Relaxed structures from a DFT study of these cases:
- a C dangling bond (backed by three Si) with B in place of the C near the interface of SiO2 on the polar faces of 4H-SiC
- a C dangling bond (backed by three Si) near the interface of SiO2 on the polar faces of 4H-SiC

They can include metastable forms and reference structures, such as a clean host or a free molecule. Learned potentials proposed many of the starting structures, and made any amorphous part.

A periodic cell (BC90H7O63Si120, charge +4), relaxed in r2SCAN:
281
Lattice="11.0972 0 0 -0.4268 11.089 0 -0.8096 0.6209 25.9901" pbc="T T T"
C 4.117 4.687 0.47
C 4.991 1.631 0.622
C 0.98 5.288 0.642
C 3.195 7.639 0.595
C 10.837 0.078 0.736
C 7.982 1.038 0.692
C 6.19 6.881 0.668
C 8.289 9.027 0.675
C 2.34 10.55 0.733
C 9.987 3.046 0.75
C 7.036 3.896 0.752
C 9.211 6.054 0.76
C 0.209 8.284 0.778
C 5.314 9.826 0.758
B 1.957 2.388 0.922
Si 2.787 5.881 1.148
Si 3.768 2.966 1.197
Si 7.037 10.329 1.243
Si 6.623 2.18 1.335
Si 5.767 5.169 1.275
Si 7.856 7.352 1.34
Si 4.894 8.102 1.311
Si 1.919 8.817 1.331
Si 4.046 11.059 1.347
Si 1.415 0.561 1.387
Si 0.499 3.635 1.394
Si 8.722 4.326 1.376
Si -0.239 6.627 1.447
Si 9.969 9.488 1.366
Si 9.637 1.358 1.48
C 2.759 5.85 3.099
C 6.613 2.155 3.218
C 3.635 2.907 3.152
C 8.745 4.362 3.244
C 5.744 5.12 3.176
C 7.894 7.32 3.217
C 4.893 8.077 3.196
C 1.918 8.809 3.217
C 10.013 9.519 3.245
C 7.048 10.316 3.169
C 4.048 11.042 3.224
C 1.475 0.664 3.265
C 9.612 1.389 3.312
C 0.625 3.615 3.255
C -0.21 6.572 3.275
Si 6.183 0.433 3.849
Si 3.201 1.182 3.842
Si 5.333 3.397 3.834
Si 2.358 4.138 3.807
Si 7.444 5.602 3.85
Si 4.463 6.351 3.81
Si 1.516 7.081 3.845
Si 6.6 8.58 3.824
Si 0.211 1.892 3.92
Si 8.308 2.635 3.883
Si 10.438 4.857 3.897
Si 9.584 7.816 3.892
Si 3.622 9.314 3.854
Si 0.626 10.015 3.885
Si 8.732 10.754 3.89
C 6.183 0.421 5.742
C 3.196 1.178 5.746
C 5.327 3.386 5.732
C 2.353 4.13 5.72
C 7.454 5.601 5.738
C 4.464 6.347 5.714
C 1.506 7.077 5.737
C 6.604 8.569 5.723
C 3.621 9.308 5.747
C 0.211 1.903 5.789
C 8.31 2.637 5.762
C 10.452 4.856 5.766
C 9.597 7.811 5.766
C 0.633 10.031 5.771
C 8.737 10.76 5.771
Si 1.497 0.673 6.399
Si 9.591 1.401 6.386
Si 6.598 2.139 6.372
Si 3.625 2.896 6.378
Si 0.652 3.633 6.38
Si 8.736 4.364 6.371
Si 5.74 5.115 6.355
Si 2.776 5.847 6.376
Si -0.201 6.585 6.372
Si 7.876 7.332 6.36
Si 4.897 8.071 6.363
Si 1.925 8.802 6.386
Si 10.024 9.538 6.4
Si 7.028 10.282 6.39
Si 4.051 11.03 6.382
C 8.742 4.364 8.249
C 5.738 5.119 8.239
C -0.198 6.588 8.247
C 7.874 7.339 8.235
C 1.492 0.677 8.29
C 9.589 1.398 8.262
C 6.593 2.132 8.257
C 3.625 2.892 8.28
C 0.656 3.635 8.263
C 2.772 5.848 8.275
C 4.899 8.07 8.259
C 1.921 8.802 8.277
C 10.024 9.543 8.283
C 7.027 10.286 8.283
C 4.047 11.027 8.281
Si 7.003 3.861 8.839
Si 9.177 6.122 8.829
Si 7.888 0.92 8.922
Si 4.897 1.654 8.942
Si 1.927 2.404 8.93
Si 10.051 3.114 8.86
Si 4.048 4.612 8.921
Si 1.07 5.352 8.918
Si 6.178 6.836 8.89
Si 3.205 7.57 8.92
Si 0.215 8.306 8.906
Si 8.311 9.051 8.908
Si 5.324 9.787 8.923
Si 2.348 10.526 8.918
Si -0.646 11.271 8.915
C 10.066 3.099 10.733
C 6.992 3.855 10.691
C 9.173 6.13 10.678
C 7.89 0.93 10.832
C 1.919 2.419 10.835
C 4.049 4.618 10.827
C 1.065 5.351 10.827
C 6.177 6.838 10.786
C 3.205 7.575 10.826
C 0.204 8.303 10.795
C 8.306 9.053 10.801
C 5.321 9.791 10.827
C 2.339 10.531 10.806
C -0.657 11.285 10.805
C 4.89 1.658 10.871
Si 8.721 4.382 11.115
Si 1.479 0.689 11.43
Si 5.773 5.109 11.406
Si -0.252 6.574 11.42
Si 7.884 7.316 11.406
Si 1.902 8.812 11.44
Si 10.018 9.555 11.418
Si 9.591 1.435 11.486
Si 6.612 2.175 11.473
Si 3.61 2.915 11.525
Si 0.614 3.637 11.487
Si 2.772 5.857 11.479
Si 4.908 8.073 11.485
Si 7.025 10.292 11.462
Si 4.028 11.009 11.499
C 8.779 4.315 12.839
C 1.496 0.68 13.278
C 5.843 5.076 13.277
C -0.268 6.534 13.315
C 7.923 7.264 13.293
C 1.893 8.797 13.306
C 10.034 9.558 13.28
C 7.038 10.279 13.341
C 9.603 1.449 13.448
C 6.638 2.177 13.397
C 0.587 3.627 13.424
C 2.804 5.862 13.377
C 4.94 8.055 13.416
C 4.035 10.978 13.41
C 3.602 2.925 13.476
Si 7.646 5.446 13.834
Si 8.363 2.882 13.924
Si 10.21 4.803 13.89
Si 1.431 7.082 13.936
Si 9.608 7.823 13.886
Si 0.628 10.056 13.923
Si 6.177 0.433 14.004
Si 3.177 1.155 13.997
Si 0.241 1.881 14.036
Si 5.361 3.42 14.003
Si 4.568 6.305 13.961
Si 6.673 8.534 14
Si 8.739 10.781 13.972
Si 2.257 4.207 14.088
Si 3.564 9.221 14.072
C 8.72 4.424 15.167
H 1.264 7.156 15.38
O 9.549 7.953 15.506
O 6.059 0.435 15.604
O 2.976 1.029 15.615
O 5.539 3.636 15.617
O 4.823 6.162 15.571
O 7.007 8.563 15.616
O 0.683 10.227 15.556
O 8.747 10.521 15.589
O 0.458 1.673 15.677
O 1.983 4.493 15.684
O 3.33 8.932 15.666
Si 8.5 9.014 16.181
Si 1.551 0.554 16.267
H 8.691 4.471 16.253
Si 5.2 4.916 16.567
Si 2.398 5.133 17.139
O 2.448 6.748 17.103
Si 3.09 8.242 17.148
Si 6.243 0.742 17.18
H 10.456 1.816 17.189
O 7.474 1.78 17.303
O 3.879 4.558 17.416
O 6.287 5.287 17.686
O 8.772 8.968 17.737
O 4.907 1.443 17.778
O 4.564 8.168 17.781
O 1.672 0.429 17.855
O 6.112 10.388 17.865
O 10.025 1.52 18
O 2.102 9.116 18.076
Si 8.612 2.165 18.394
O 1.501 4.569 18.354
O 8.74 3.789 18.493
Si 5.596 9.055 18.645
O 8.971 6.488 18.701
Si 8.403 7.983 18.97
Si 1.484 10.326 18.966
O 6.791 8.053 19.059
Si 4.575 2.209 19.178
O 3.011 2.596 19.294
Si 5.905 5.036 19.292
O 5.509 3.479 19.43
Si 8.726 5.08 19.479
O 0.055 10.023 19.636
Si 1.896 3.686 19.676
O 8.134 1.486 19.786
H 4.851 5.929 19.763
O 4.849 9.549 19.971
O 0.549 2.976 20.233
O 7.261 5.225 20.155
O 2.5 10.659 20.2
O 4.972 1.156 20.331
O 9.052 8.588 20.307
O 9.831 4.868 20.633
Si 4.059 10.749 20.677
Si 10.087 9.717 20.808
O 2.445 4.649 20.894
Si 8.665 1.187 21.274
Si -0.507 3.603 21.3
O 9.249 11.009 21.306
O 1.075 6.724 21.748
O 9.518 2.491 21.752
O -0.212 9.076 22.074
O 7.359 0.939 22.23
Si 1.652 5.263 22.165
O 4.535 10.624 22.229
O 0.401 4.252 22.514
Si 0.215 7.681 22.72
Si 5.623 11.509 23.043
O 9.974 6.837 23.171
O 2.531 5.529 23.516
O 5.195 1.541 23.814
O 1.149 7.958 24.035
O 8.829 4.475 24.081
O 4.163 3.723 24.225
O 3.961 8.202 24.249
O 9.784 2.038 24.326
O 5.124 6.009 24.274
O 6.72 8.246 24.253
O 2.435 10.161 24.32
O 8.726 10.368 24.307
O 6.163 10.664 24.316
O 0.015 11.229 24.319
O 2.585 1.659 24.414
Si 9.573 5.899 24.392
Si 3.719 5.205 24.552
Si 4.086 2.221 24.718
Si 2.464 8.594 24.716
Si 5.349 7.532 24.771
Si 7.328 9.68 24.796
Si 9.645 11.614 24.844
Si 1.513 11.344 24.872
Si 8.789 3.122 24.999
O 7.438 2.141 25.302
O -0.11 5.769 25.271
O 8.565 6.778 25.341
H 6.262 4.503 25.647
H -0.624 8.849 25.673
H 4.472 10.461 25.655

A periodic cell (BC90H7O63Si120, charge +2), relaxed in r2SCAN:
281
Lattice="11.0972 0 0 -0.4268 11.089 0 -0.8096 0.6209 25.9901" pbc="T T T"
C 4.099 4.676 0.478
C 4.981 1.624 0.629
C 3.178 7.626 0.605
C 10.825 0.082 0.747
C 7.972 1.038 0.708
C 0.96 5.324 0.684
C 6.17 6.877 0.678
C 8.272 9.025 0.684
C 2.327 10.529 0.745
C 9.976 3.058 0.763
C 7.025 3.895 0.762
C 9.184 6.066 0.785
C 0.185 8.293 0.787
C 5.302 9.82 0.767
B 1.925 2.381 0.927
Si 3.742 2.946 1.197
Si 2.762 5.863 1.151
Si 6.615 2.176 1.338
Si 5.75 5.158 1.278
Si 7.847 7.337 1.34
Si 4.879 8.092 1.316
Si 1.902 8.804 1.333
Si 7.029 10.325 1.252
Si 1.421 0.562 1.383
Si 0.517 3.643 1.379
Si 8.715 4.329 1.38
Si -0.241 6.612 1.431
Si 9.961 9.488 1.368
Si 4.033 11.049 1.35
Si 9.633 1.364 1.482
C 2.75 5.842 3.107
C 6.6 2.15 3.223
C 3.623 2.899 3.156
C 5.731 5.115 3.181
C 7.878 7.317 3.222
C 4.879 8.072 3.202
C 1.906 8.8 3.222
C 9.998 9.515 3.25
C 7.035 10.312 3.176
C 4.036 11.036 3.229
C 1.465 0.655 3.269
C 9.602 1.386 3.316
C 0.613 3.611 3.259
C 8.733 4.358 3.251
C -0.223 6.57 3.275
Si 3.187 1.175 3.845
Si 5.319 3.392 3.836
Si 2.343 4.13 3.809
Si 4.448 6.344 3.814
Si 1.5 7.072 3.846
Si 6.588 8.574 3.828
Si 6.17 0.429 3.853
Si 0.204 1.89 3.917
Si 8.298 2.633 3.885
Si 10.431 4.853 3.894
Si 7.433 5.599 3.851
Si 9.575 7.807 3.889
Si 3.607 9.307 3.857
Si 0.614 10.01 3.885
Si 8.722 10.75 3.892
C 6.171 0.415 5.745
C 3.185 1.171 5.749
C 5.315 3.38 5.734
C 2.343 4.124 5.723
C 7.442 5.595 5.74
C 4.453 6.342 5.718
C 1.494 7.071 5.74
C 6.591 8.564 5.727
C 0.201 1.896 5.789
C 8.298 2.63 5.763
C 10.442 4.85 5.766
C 9.585 7.805 5.766
C 3.608 9.302 5.751
C 0.621 10.024 5.774
C 8.725 10.754 5.772
Si 1.485 0.666 6.402
Si 9.58 1.394 6.388
Si 6.587 2.134 6.376
Si 3.614 2.89 6.382
Si 0.641 3.627 6.381
Si 8.726 4.359 6.374
Si 5.73 5.109 6.36
Si 2.764 5.84 6.38
Si -0.214 6.578 6.374
Si 7.865 7.326 6.364
Si 4.886 8.065 6.368
Si 1.912 8.794 6.39
Si 10.011 9.53 6.402
Si 7.016 10.276 6.394
Si 4.038 11.024 6.387
C 8.731 4.358 8.248
C 5.726 5.113 8.241
C -0.211 6.582 8.247
C 7.862 7.334 8.237
C 1.48 0.671 8.289
C 9.577 1.392 8.259
C 6.581 2.127 8.257
C 3.614 2.887 8.281
C 0.645 3.629 8.259
C 2.76 5.842 8.277
C 4.887 8.064 8.262
C 1.908 8.797 8.278
C 10.011 9.536 8.283
C 7.014 10.28 8.284
C 4.035 11.021 8.283
Si 6.993 3.856 8.843
Si 9.164 6.115 8.834
Si 7.876 0.916 8.923
Si 4.884 1.65 8.944
Si 1.913 2.4 8.931
Si 10.041 3.106 8.86
Si 4.035 4.607 8.923
Si 1.056 5.346 8.919
Si 6.165 6.831 8.895
Si 3.192 7.564 8.923
Si 0.201 8.301 8.909
Si 8.298 9.046 8.912
Si 5.31 9.783 8.927
Si 2.335 10.522 8.921
Si -0.66 11.266 8.916
C 10.052 3.095 10.722
C 6.983 3.849 10.691
C 9.162 6.122 10.68
C 7.878 0.924 10.83
C 1.908 2.412 10.833
C 4.038 4.611 10.827
C 1.052 5.344 10.826
C 6.166 6.831 10.789
C 3.193 7.569 10.825
C 0.193 8.297 10.796
C 8.295 9.046 10.803
C 5.309 9.785 10.828
C 2.327 10.525 10.806
C -0.668 11.277 10.804
C 4.88 1.652 10.87
Si 8.724 4.362 11.117
Si 1.47 0.679 11.425
Si 5.768 5.098 11.405
Si -0.261 6.565 11.416
Si 7.878 7.304 11.406
Si 1.894 8.803 11.435
Si 10.01 9.546 11.414
Si 9.583 1.429 11.474
Si 6.603 2.167 11.468
Si 3.599 2.905 11.517
Si 0.602 3.626 11.476
Si 2.762 5.848 11.473
Si 4.899 8.064 11.481
Si 7.017 10.283 11.457
Si 4.019 11.001 11.494
C 8.746 4.331 12.84
C 1.479 0.677 13.276
C 5.82 5.077 13.28
C -0.284 6.533 13.313
C 7.904 7.267 13.297
C 1.879 8.795 13.304
C 10.018 9.557 13.278
C 7.022 10.278 13.34
C 9.586 1.45 13.443
C 6.621 2.175 13.394
C 0.568 3.625 13.42
C 2.786 5.859 13.373
C 4.922 8.053 13.416
C 4.02 10.978 13.409
C 3.585 2.921 13.472
Si 7.636 5.439 13.822
Si 8.353 2.879 13.907
Si 10.195 4.795 13.877
Si 4.555 6.299 13.947
Si 1.42 7.075 13.921
Si 9.596 7.817 13.873
Si 0.618 10.048 13.908
Si 6.166 0.428 13.987
Si 3.164 1.148 13.982
Si 0.227 1.875 14.017
Si 5.348 3.413 13.986
Si 6.662 8.528 13.988
Si 8.728 10.777 13.955
Si 2.246 4.198 14.068
Si 3.554 9.216 14.055
C 8.715 4.411 15.167
H 1.257 7.149 15.366
O 9.538 7.951 15.499
O 0.672 10.218 15.549
O 6.047 0.434 15.596
O 2.961 1.028 15.608
O 5.515 3.625 15.61
O 4.797 6.159 15.569
O 6.991 8.565 15.613
O 8.735 10.522 15.581
O 0.436 1.664 15.669
O 1.983 4.482 15.675
O 3.321 8.934 15.662
Si 1.536 0.549 16.247
Si 8.487 9.013 16.161
H 8.692 4.454 16.253
Si 5.184 4.911 16.548
H 10.411 1.767 17.133
Si 2.391 5.127 17.122
O 2.437 6.743 17.105
Si 3.078 8.239 17.131
Si 6.224 0.742 17.164
O 7.451 1.781 17.311
O 3.872 4.559 17.419
O 6.274 5.279 17.672
O 8.759 8.965 17.724
O 4.887 1.442 17.77
O 4.547 8.167 17.782
O 1.23 11.51 17.842
O 6.091 10.393 17.864
O 10.01 1.522 17.978
O 2.091 9.107 18.073
O 1.492 4.568 18.342
Si 8.599 2.158 18.389
O 8.723 3.781 18.506
Si 5.582 9.056 18.637
O 8.956 6.483 18.701
Si 8.391 7.984 18.955
Si 1.475 10.323 18.952
O 6.779 8.056 19.052
Si 4.558 2.208 19.167
O 2.995 2.595 19.294
Si 5.887 5.034 19.273
O 5.494 3.477 19.426
Si 8.707 5.077 19.482
O 0.051 10.019 19.64
Si 1.88 3.691 19.666
H 4.834 5.928 19.744
O 8.137 1.471 19.782
O 4.843 9.547 19.971
O 7.237 5.228 20.146
O 0.53 2.982 20.219
O 2.495 10.66 20.186
O 4.962 1.156 20.32
O 9.043 8.586 20.293
O 9.808 4.867 20.64
Si 4.052 10.75 20.673
Si 10.082 9.706 20.81
O 2.43 4.65 20.886
Si 8.658 1.177 21.275
Si -0.52 3.602 21.299
O 9.243 10.998 21.306
O 9.512 2.482 21.745
O 1.056 6.714 21.752
O -0.227 9.056 22.074
O 7.346 0.933 22.221
Si 1.644 5.257 22.169
O 4.524 10.63 22.224
O 0.397 4.238 22.506
Si 0.197 7.663 22.737
Si 5.612 11.511 23.05
O 9.96 6.824 23.186
O 2.53 5.52 23.508
O 5.183 1.548 23.806
O 1.138 7.942 24.041
O 8.823 4.472 24.084
O 4.14 3.714 24.228
O 9.773 2.04 24.331
O 5.105 6.004 24.281
O 3.942 8.193 24.255
O 6.692 8.253 24.257
O 2.409 10.145 24.321
O 8.707 10.377 24.314
O 6.152 10.666 24.315
O -0.001 11.231 24.329
O 2.582 1.637 24.418
Si 9.573 5.894 24.431
Si 3.702 5.197 24.571
Si 4.075 2.214 24.733
Si 2.447 8.581 24.736
Si 5.331 7.527 24.789
Si 7.313 9.68 24.812
Si 1.498 11.33 24.891
Si 9.63 11.62 24.864
Si 8.783 3.129 25.017
O 7.431 2.144 25.308
O -0.113 5.709 25.276
O 8.542 6.772 25.344
H 6.253 4.502 25.657
H -0.644 8.861 25.682
H 4.461 10.453 25.664

A periodic cell (BC90H7O63Si120, charge +1, net moment 1 μB), relaxed in HSE06:
281
Lattice="11.0972 0 0 -0.4268 11.089 0 -0.8096 0.6209 25.9901" pbc="T T T"
C 4.106 4.681 0.488
C 4.99 1.626 0.645
C 3.175 7.629 0.623
C 7.974 1.04 0.728
C 0.977 5.301 0.684
C 6.169 6.878 0.696
C 8.269 9.028 0.7
C 10.826 0.081 0.77
C 9.974 3.051 0.79
C 7.027 3.895 0.781
C 9.186 6.063 0.799
C 0.189 8.281 0.807
C 5.304 9.822 0.782
C 2.325 10.546 0.766
B 1.948 2.393 0.959
Si 3.768 2.952 1.217
Si 2.771 5.861 1.172
Si 5.756 5.159 1.296
Si 4.881 8.094 1.335
Si 7.032 10.327 1.276
Si 1.406 0.553 1.419
Si 6.624 2.174 1.362
Si 0.492 3.636 1.427
Si 8.712 4.33 1.404
Si 7.851 7.332 1.355
Si 1.901 8.804 1.357
Si 9.96 9.479 1.389
Si 4.04 11.052 1.372
Si 9.627 1.355 1.509
Si -0.247 6.598 1.46
C 2.75 5.843 3.115
C 6.599 2.152 3.24
C 3.625 2.901 3.164
C 5.73 5.116 3.193
C 7.877 7.319 3.233
C 4.878 8.073 3.214
C 1.905 8.803 3.236
C 7.034 10.313 3.191
C 4.036 11.038 3.242
C 1.463 0.659 3.286
C 9.6 1.385 3.336
C 0.611 3.611 3.28
C 8.732 4.358 3.268
C -0.222 6.567 3.295
C 9.997 9.515 3.263
Si 2.347 4.131 3.823
Si 4.45 6.344 3.827
Si 6.59 8.573 3.841
Si 6.173 0.429 3.869
Si 3.191 1.177 3.861
Si 0.2 1.887 3.939
Si 8.297 2.632 3.903
Si 5.321 3.392 3.852
Si 10.427 4.852 3.917
Si 7.433 5.599 3.865
Si 1.501 7.07 3.86
Si 9.574 7.804 3.903
Si 3.609 9.307 3.872
Si 0.613 10.007 3.902
Si 8.722 10.746 3.909
C 5.314 3.381 5.742
C 2.343 4.125 5.726
C 7.441 5.596 5.747
C 4.452 6.343 5.723
C 1.494 7.071 5.746
C 6.59 8.565 5.733
C 6.17 0.416 5.753
C 3.184 1.173 5.755
C 0.2 1.897 5.799
C 8.297 2.631 5.773
C 10.44 4.85 5.778
C 9.584 7.805 5.773
C 3.607 9.304 5.758
C 0.62 10.025 5.781
C 8.724 10.753 5.78
Si 1.483 0.667 6.411
Si 9.577 1.393 6.395
Si 6.585 2.136 6.384
Si 3.613 2.892 6.39
Si 0.642 3.628 6.389
Si 8.723 4.36 6.383
Si 5.728 5.112 6.366
Si 2.763 5.843 6.387
Si -0.215 6.58 6.381
Si 7.862 7.328 6.37
Si 4.884 8.067 6.375
Si 1.91 8.795 6.398
Si 10.008 9.53 6.41
Si 7.014 10.277 6.402
Si 4.037 11.026 6.395
C 5.725 5.113 8.241
C -0.211 6.583 8.247
C 7.861 7.334 8.237
C 1.48 0.671 8.291
C 9.576 1.391 8.258
C 6.58 2.127 8.258
C 3.614 2.886 8.281
C 0.646 3.629 8.257
C 8.73 4.358 8.25
C 2.759 5.841 8.276
C 4.886 8.064 8.262
C 1.908 8.797 8.278
C 10.011 9.536 8.284
C 7.013 10.28 8.286
C 4.034 11.022 8.284
Si 6.99 3.858 8.839
Si 9.162 6.117 8.829
Si 7.873 0.918 8.921
Si 4.882 1.652 8.944
Si 1.911 2.402 8.929
Si 10.041 3.106 8.853
Si 4.034 4.608 8.921
Si 1.054 5.347 8.916
Si 6.163 6.832 8.892
Si 3.19 7.566 8.92
Si 0.199 8.302 8.907
Si 8.295 9.047 8.909
Si 5.308 9.784 8.925
Si 2.333 10.523 8.919
Si -0.664 11.267 8.913
C 10.053 3.094 10.707
C 6.982 3.848 10.683
C 9.162 6.122 10.67
C 7.878 0.923 10.823
C 1.908 2.41 10.827
C 4.038 4.609 10.82
C 1.052 5.343 10.817
C 6.165 6.831 10.782
C 3.193 7.567 10.818
C 0.194 8.295 10.789
C 8.294 9.046 10.796
C 5.308 9.784 10.823
C 2.327 10.524 10.801
C -0.669 11.275 10.797
C 4.879 1.651 10.865
Si 8.732 4.355 11.093
Si 1.472 0.676 11.409
Si 5.771 5.093 11.39
Si -0.258 6.561 11.399
Si 7.881 7.299 11.389
Si 1.897 8.799 11.42
Si 10.013 9.543 11.397
Si 7.019 10.28 11.442
Si 9.586 1.426 11.457
Si 6.605 2.165 11.453
Si 3.6 2.902 11.502
Si 0.603 3.622 11.459
Si 2.764 5.843 11.455
Si 4.901 8.06 11.466
Si 4.021 10.998 11.482
C 8.739 4.337 12.813
C 1.475 0.678 13.261
C 5.817 5.081 13.265
C -0.286 6.53 13.294
C 7.9 7.268 13.28
C 1.877 8.795 13.289
C 10.016 9.557 13.261
C 7.019 10.28 13.326
C 9.582 1.452 13.426
C 6.62 2.177 13.378
C 0.563 3.625 13.406
C 2.784 5.858 13.355
C 4.919 8.054 13.402
C 4.019 10.979 13.399
C 3.582 2.922 13.457
Si 10.193 4.791 13.843
Si 7.638 5.435 13.79
Si 9.596 7.813 13.844
Si 8.355 2.881 13.873
Si 4.555 6.297 13.92
Si 1.421 7.07 13.893
Si 0.618 10.045 13.882
Si 8.729 10.774 13.927
Si 6.168 0.43 13.965
Si 3.161 1.147 13.959
Si 0.224 1.872 13.992
Si 5.348 3.414 13.958
Si 2.245 4.196 14.04
Si 6.664 8.525 13.959
Si 3.554 9.213 14.032
C 8.718 4.406 15.129
H 1.26 7.141 15.34
O 4.792 6.158 15.546
O 9.54 7.943 15.472
O 0.671 10.214 15.524
O 6.059 0.448 15.579
O 2.952 1.029 15.587
O 0.426 1.656 15.649
O 5.51 3.627 15.586
O 6.994 8.561 15.587
O 3.322 8.935 15.645
O 8.736 10.512 15.555
O 1.989 4.483 15.654
Si 8.489 9.002 16.122
Si 1.529 0.543 16.214
H 8.701 4.448 16.214
Si 5.181 4.911 16.516
Si 6.218 0.749 17.144
H 10.399 1.762 17.091
Si 2.395 5.133 17.09
O 2.436 6.747 17.084
Si 3.071 8.242 17.106
O 7.448 1.775 17.322
O 3.874 4.568 17.4
O 4.886 1.458 17.75
O 6.265 5.271 17.651
O 8.753 8.947 17.688
O 4.529 8.184 17.785
O 1.224 11.494 17.813
O 6.067 10.404 17.856
O 10.016 1.548 17.95
O 2.076 9.094 18.056
O 1.503 4.586 18.325
Si 8.605 2.163 18.378
O 8.716 3.784 18.501
Si 5.574 9.066 18.626
O 8.949 6.483 18.71
Si 8.386 7.988 18.929
Si 1.475 10.318 18.926
O 6.776 8.069 19.034
Si 4.549 2.216 19.144
Si 5.871 5.036 19.245
O 2.988 2.603 19.28
O 5.475 3.484 19.42
Si 8.689 5.075 19.478
Si 1.883 3.709 19.645
O 0.065 10.023 19.646
H 4.823 5.935 19.718
O 8.172 1.478 19.781
O 4.86 9.553 19.976
O 7.215 5.228 20.127
O 0.53 3.009 20.195
O 2.506 10.652 20.154
O 4.952 1.162 20.294
O 9.041 8.598 20.26
O 9.776 4.85 20.648
Si 4.055 10.758 20.655
Si 10.085 9.697 20.799
O 2.434 4.658 20.872
Si 8.675 1.172 21.273
Si -0.517 3.601 21.289
O 9.245 10.983 21.308
O 9.545 2.461 21.751
O 1.064 6.706 21.765
O -0.24 9.028 22.063
O 7.353 0.94 22.209
Si 1.655 5.248 22.165
O 4.525 10.658 22.209
O 0.408 4.231 22.489
Si 0.202 7.653 22.747
Si 5.62 11.522 23.042
O 9.976 6.808 23.214
O 2.54 5.496 23.507
O 5.195 1.554 23.812
O 1.147 7.947 24.041
O 8.833 4.465 24.119
O 4.153 3.714 24.25
O 5.1 6.013 24.294
O 3.938 8.197 24.278
O 6.684 8.26 24.282
O 2.399 10.147 24.348
O 8.711 10.379 24.345
O 6.162 10.67 24.3
O 2.6 1.634 24.435
O 9.769 2.039 24.359
O 0.002 11.248 24.353
Si 9.573 5.89 24.461
Si 3.707 5.195 24.584
Si 4.091 2.213 24.751
Si 5.327 7.531 24.813
Si 2.445 8.585 24.758
Si 7.309 9.687 24.831
Si 1.5 11.339 24.915
Si 9.631 11.622 24.892
Si 8.782 3.122 25.051
O 7.435 2.146 25.344
O -0.108 5.719 25.303
O 8.541 6.761 25.366
H 6.254 4.503 25.677
H -0.643 8.851 25.704
H 4.467 10.458 25.68
